Relaxed surfaces of CuIn3 (P21/m)

Miller indices refer to the conventional cell with roughly a = 4.3 Å, b = 8.0 Å, c = 5.7 Å, beta = 111.7°. A slab's termination, or an adsorbate's site, needn't be the most stable one. Unless it was free, the lattice is the bulk crystal's, which may come from another functional.

A (001) slab (4 Cu and 12 In atoms), relaxed in RPBE:
16
Lattice="4.3564 0 0 0 8.1123 0 0 0 23.8677" pbc="T T F"
In 2.182 2.028 7.464
In 0.003 4.479 8.112
In 0.003 7.69 8.112
Cu 2.181 6.084 9.165
Cu 0.003 2.028 9.848
In 2.181 0.413 10.459
In 2.181 3.643 10.459
In 0.001 6.084 11.225
In 4.355 2.028 12.643
In 2.175 4.469 13.409
In 2.175 7.699 13.409
Cu 4.353 6.084 14.02
Cu 2.175 2.028 14.703
In 4.353 0.422 15.756
In 4.353 3.634 15.756
In 2.174 6.084 16.404

A (001) slab with CO2H added as an adsorbate (1 C, 8 Cu, 1 H, 24 In and 2 O atoms), relaxed in RPBE with the first 16 atoms held:
36
Lattice="-8.7127 0 0 -4.3564 -8.1123 0 0 0 23.8677" pbc="T T F"
In -10.887 -6.084 6.214
In -6.53 -6.084 6.214
In -8.709 -3.634 6.862
In -4.353 -3.634 6.862
In -8.709 -0.422 6.862
In -4.353 -0.422 6.862
Cu -6.532 -2.028 7.915
Cu -2.175 -2.028 7.915
Cu -8.709 -6.084 8.598
Cu -4.353 -6.084 8.598
In -10.888 -7.699 9.209
In -6.532 -7.699 9.209
In -10.888 -4.469 9.209
In -6.532 -4.469 9.209
In -8.712 -2.028 9.975
In -4.355 -2.028 9.975
In -8.726 -6.018 11.355
In -4.36 -6.015 11.383
In -6.579 -0.354 12.117
In -2.161 -0.352 12.139
In -6.546 -3.582 12.159
In -2.171 -3.556 12.194
Cu -4.375 -1.927 12.708
Cu -8.715 -2.019 12.946
Cu -10.884 -5.998 13.459
Cu -6.553 -6.001 13.492
In -8.724 -7.557 14.414
In -4.36 -7.608 14.507
In -4.355 -4.405 14.501
In -8.68 -4.415 14.59
In -6.37 -1.86 15.17
In -2.328 -1.846 15.319
C -8.959 -4.135 16.903
O -9.713 -3.323 17.435
O -8.212 -4.992 17.67
H -8.424 -4.792 18.611

A (001) slab with CO2H added as an adsorbate (1 C, 8 Cu, 1 H, 24 In and 2 O atoms), relaxed in RPBE with the first 16 atoms held:
36
Lattice="-8.7127 0 0 -4.3564 -8.1123 0 0 0 23.8677" pbc="T T F"
In -10.887 -6.084 6.214
In -6.53 -6.084 6.214
In -8.709 -3.634 6.862
In -4.353 -3.634 6.862
In -8.709 -0.422 6.862
In -4.353 -0.422 6.862
Cu -6.532 -2.028 7.915
Cu -2.175 -2.028 7.915
Cu -8.709 -6.084 8.598
Cu -4.353 -6.084 8.598
In -10.888 -7.699 9.209
In -6.532 -7.699 9.209
In -10.888 -4.469 9.209
In -6.532 -4.469 9.209
In -8.712 -2.028 9.975
In -4.355 -2.028 9.975
In -8.766 -6.124 11.382
In -4.29 -6.14 11.387
In -2.172 -3.58 12.069
In -6.483 -0.499 12.088
In -6.525 -3.841 12.204
In -2.21 -0.247 12.235
Cu -8.708 -2.017 12.724
Cu -4.345 -2.087 12.753
Cu -10.828 -6.094 13.384
In -4.179 -4.55 14.508
In -8.879 -4.35 14.472
In -12.837 -7.786 14.562
In -8.871 -7.601 14.807
In -6.384 -2.135 15.089
In -2.234 -1.907 15.055
Cu -6.547 -4.762 15.845
O -7.795 -7.049 17.135
C -7.031 -6.067 17.233
O -6.474 -5.83 18.464
H -6.817 -6.528 19.069

A (001) slab with CO2H added as an adsorbate (1 C, 8 Cu, 1 H, 24 In and 2 O atoms), relaxed in RPBE with the first 16 atoms held:
36
Lattice="-8.7127 0 0 -4.3564 -8.1123 0 0 0 23.8677" pbc="T T F"
In -10.887 -6.084 6.214
In -6.53 -6.084 6.214
In -8.709 -3.634 6.862
In -4.353 -3.634 6.862
In -8.709 -0.422 6.862
In -4.353 -0.422 6.862
Cu -6.532 -2.028 7.915
Cu -2.175 -2.028 7.915
Cu -8.709 -6.084 8.598
Cu -4.353 -6.084 8.598
In -10.888 -7.699 9.209
In -6.532 -7.699 9.209
In -10.888 -4.469 9.209
In -6.532 -4.469 9.209
In -8.712 -2.028 9.975
In -4.355 -2.028 9.975
In -8.735 -6.08 11.347
In -4.378 -6.091 11.347
In -6.579 -3.592 12.198
In -2.223 -3.623 12.151
In -6.58 -0.468 12.198
In -2.222 -0.437 12.151
Cu -4.383 -2.03 12.744
Cu -8.767 -2.031 12.758
Cu -10.96 -6.111 13.382
Cu -6.602 -6.062 13.382
In -4.471 -7.675 14.418
In -8.787 -7.637 14.413
In -8.829 -4.498 14.416
In -4.431 -4.536 14.413
In -3.551 -2.03 15.836
In -9.201 -2.031 16.064
O -6.334 -2.033 17.567
C -7.548 -2.053 17.704
O -8.119 -2.098 18.958
H -7.378 -2.109 19.608

A (001) slab with CO2H added as an adsorbate (1 C, 8 Cu, 1 H, 24 In and 2 O atoms), relaxed in RPBE with the first 16 atoms held:
36
Lattice="-8.7127 0 0 -4.3564 -8.1123 0 0 0 23.8677" pbc="T T F"
In -10.887 -6.084 6.214
In -6.53 -6.084 6.214
In -8.709 -3.634 6.862
In -4.353 -3.634 6.862
In -8.709 -0.422 6.862
In -4.353 -0.422 6.862
Cu -6.532 -2.028 7.915
Cu -2.175 -2.028 7.915
Cu -8.709 -6.084 8.598
Cu -4.353 -6.084 8.598
In -10.888 -7.699 9.209
In -6.532 -7.699 9.209
In -10.888 -4.469 9.209
In -6.532 -4.469 9.209
In -8.712 -2.028 9.975
In -4.355 -2.028 9.975
In -8.71 -6.063 11.385
In -4.355 -6.097 11.386
In -6.57 -3.643 12.132
In -2.14 -3.644 12.132
In -6.453 -0.373 12.164
In -2.257 -0.374 12.164
Cu -4.355 -2.093 12.717
Cu -8.711 -1.969 12.793
Cu -10.817 -6.051 13.536
Cu -6.603 -6.051 13.535
In -4.354 -7.681 14.509
In -4.354 -4.503 14.484
In -8.711 -4.344 14.648
In -8.71 -7.466 14.879
In -6.356 -1.94 15.164
In -2.352 -1.941 15.164
O -8.707 -4.554 17.01
O -8.707 -6.84 17.192
C -8.706 -5.657 17.648
H -8.705 -5.564 18.758

A (001) slab with CO2H added as an adsorbate (1 C, 8 Cu, 1 H, 24 In and 2 O atoms), relaxed in RPBE with the first 16 atoms held:
36
Lattice="-8.7127 0 0 -4.3564 -8.1123 0 0 0 23.8677" pbc="T T F"
In -10.887 -6.084 6.214
In -6.53 -6.084 6.214
In -8.709 -3.634 6.862
In -4.353 -3.634 6.862
In -8.709 -0.422 6.862
In -4.353 -0.422 6.862
Cu -6.532 -2.028 7.915
Cu -2.175 -2.028 7.915
Cu -8.709 -6.084 8.598
Cu -4.353 -6.084 8.598
In -10.888 -7.699 9.209
In -6.532 -7.699 9.209
In -10.888 -4.469 9.209
In -6.532 -4.469 9.209
In -8.712 -2.028 9.975
In -4.355 -2.028 9.975
In -8.709 -6.072 11.344
In -4.353 -6.099 11.344
In -6.528 -3.609 12.163
In -2.18 -3.59 12.206
In -2.18 -0.468 12.206
In -6.528 -0.449 12.163
Cu -8.706 -2.029 12.711
Cu -4.363 -2.029 12.763
Cu -10.885 -6.065 13.375
Cu -6.528 -6.105 13.375
In -4.313 -7.72 14.431
In -8.737 -7.619 14.402
In -4.38 -4.552 14.401
In -8.669 -4.451 14.43
In -4.661 -2.031 16.081
In -8.084 -2.031 16.273
O -2.301 -2.034 16.798
C -1.853 -2.038 17.991
O -9.336 -2.038 18.299
H -2.578 -2.044 18.835

A (001) slab (8 Cu and 24 In atoms), relaxed in RPBE with the first 16 atoms held:
32
Lattice="-8.7127 0 0 -4.3564 -8.1123 0 0 0 23.8677" pbc="T T F"
In -10.887 -6.084 6.214
In -6.53 -6.084 6.214
In -8.709 -3.634 6.862
In -4.353 -3.634 6.862
In -8.709 -0.422 6.862
In -4.353 -0.422 6.862
Cu -6.532 -2.028 7.915
Cu -2.175 -2.028 7.915
Cu -8.709 -6.084 8.598
Cu -4.353 -6.084 8.598
In -10.888 -7.699 9.209
In -6.532 -7.699 9.209
In -10.888 -4.469 9.209
In -6.532 -4.469 9.209
In -8.712 -2.028 9.975
In -4.355 -2.028 9.975
In -8.71 -6.098 11.377
In -4.355 -6.095 11.377
In -6.534 -3.659 12.122
In -2.176 -3.66 12.122
In -6.535 -0.419 12.124
In -2.175 -0.419 12.125
Cu -8.711 -2.04 12.749
Cu -4.355 -2.038 12.751
Cu -10.888 -6.094 13.459
Cu -6.531 -6.094 13.458
In -8.71 -7.689 14.492
In -4.354 -7.689 14.493
In -8.711 -4.492 14.485
In -4.354 -4.49 14.484
In -6.534 -2.033 15.148
In -2.174 -2.033 15.148

A (001) slab (6 Cu and 18 In atoms), relaxed in r2SCAN:
24
Lattice="4.2695 0 0 0 7.9276 0 0 0 28.4977" pbc="T T F"
In 2.13 1.982 7.259
In 4.255 4.377 8.008
In 4.255 7.515 8.008
Cu 2.117 5.946 9.053
Cu 4.261 1.982 9.564
In 2.124 0.402 10.24
In 2.124 3.561 10.24
In 4.252 5.946 11.051
In 4.263 1.982 12.339
In 2.107 4.315 13.156
In 2.107 7.576 13.156
Cu 4.242 5.946 13.791
Cu 2.083 1.982 14.707
In 4.218 0.351 15.342
In 4.218 3.613 15.342
In 2.063 5.946 16.159
In 2.073 1.982 17.447
In 4.201 4.366 18.258
In 4.201 7.525 18.258
Cu 2.064 5.946 18.933
Cu 4.208 1.982 19.444
In 2.07 0.413 20.489
In 2.07 3.551 20.489
In 4.195 5.946 21.238

A (011) slab (6 Cu and 18 In atoms), relaxed in r2SCAN:
24
Lattice="4.2695 0 0 2.0555 9.4241 0 0 0 26.0069" pbc="T T F"
In 4.211 4.854 7.308
In 2.122 2.327 7.604
In 2.05 7.304 7.816
Cu 4.261 0.746 8.253
In 4.182 9.018 9.315
Cu 4.199 6.369 9.709
In 2.076 4.631 9.8
In 4.228 2.253 10.429
In 2.045 7.581 11.296
In 4.201 4.985 12.078
In 2.105 0.518 12.236
Cu 2.071 3.282 12.265
Cu 2.04 8.897 13.742
In 4.22 2.238 13.771
In 4.18 7.195 13.929
In 2.066 4.599 14.711
In 2.097 0.503 15.578
In 2.035 7.549 16.206
Cu 4.182 5.811 16.298
In 4.198 3.162 16.692
Cu 2.065 2.01 17.753
In 2.061 4.876 18.191
In 4.203 0.429 18.403
In 4.169 7.326 18.699
